Relaxed structures: F-43m CuI(110) on F-43m NbFeSb(110)

1 cell of CuI(110) on 1 of NbFeSb(110), with [1-10] along [1-10]; the film is strained by −1.2% and −1.2% in the plane and +1.3% along its normal. The learned potential PET-MAD placed the film on the substrate, for up to three pairs of terminations. DFT then relaxed up to 6 Å on each side of the interface, with the rest of the substrate held and the rest of the film rigid, and the same atoms of each slab alone.

The interface (9 Cu, 11 Fe, 9 I, 11 Nb and 11 Sb atoms), relaxed in r2SCAN+rVV10:
51
Lattice="4.1792 0 0 0 5.9102 0 0 0 53.76" pbc="T T F"
Sb 4.176 3.039 6.737
Nb 4.178 0.054 7.029
Fe 2.092 1.48 7.091
Nb 2.09 2.962 8.931
Fe 0 4.489 8.997
Sb 2.09 0.003 9.067
Nb 0.001 0.015 11.127
Fe 2.089 1.488 11.135
Sb 4.178 2.97 11.068
Sb 2.09 0 13.19
Nb 2.09 2.955 13.19
Fe 0 4.433 13.19
Nb 0 0 15.28
Fe 2.09 1.478 15.28
Sb 0 2.955 15.28
Sb 2.09 0 17.369
Nb 2.09 2.955 17.369
Fe 0 4.433 17.369
Nb 0 0 19.459
Fe 2.09 1.478 19.459
Sb 0 2.955 19.459
Sb 2.09 0 21.549
Nb 2.09 2.955 21.549
Fe 0 4.433 21.549
Nb 0 0.001 23.624
Fe 2.089 1.469 23.639
Sb 0 2.956 23.645
Nb 2.088 2.913 25.747
Fe 0 4.442 25.748
Sb 2.09 5.872 25.696
Fe 2.088 1.435 27.721
Nb 0.001 5.864 27.784
Sb 4.177 2.946 27.867
Cu 2.086 3.617 29.178
I 2.095 0.134 30.003
I 0.003 2.737 31.885
Cu 2.093 4.155 31.889
Cu 0.003 1.314 34.029
I 2.092 5.708 34.021
I 0.002 2.761 36.168
Cu 2.091 4.272 36.168
Cu 0.001 1.317 38.312
I 2.092 5.716 38.312
I 0.002 2.761 40.455
Cu 2.091 4.272 40.455
I 2.094 5.771 42.552
Cu 0.004 1.371 42.68
I 0.011 2.919 44.705
Cu 2.107 4.588 44.851
Cu 4.155 0.608 45.818
I 2.068 5.795 47.076

The strained slab of F-43m CuI(110) alone (9 Cu and 9 I atoms), relaxed in r2SCAN+rVV10:
18
Lattice="4.1792 0 0 0 5.9102 0 0 0 30.72" pbc="T T F"
I 1.998 5.829 6.609
Cu 4.08 0.611 7.901
Cu 2.144 4.608 8.818
I 0.02 2.952 8.956
Cu 4.166 1.385 10.962
I 2.082 5.792 11.117
I 4.178 2.774 13.204
Cu 2.087 4.285 13.203
Cu 4.177 1.33 15.347
I 2.088 5.729 15.347
I 4.178 2.774 17.49
Cu 2.087 4.285 17.49
I 2.09 5.784 19.587
Cu 0.001 1.384 19.715
I 0.007 2.932 21.74
Cu 2.104 4.601 21.887
Cu 4.152 0.621 22.853
I 2.065 5.808 24.111
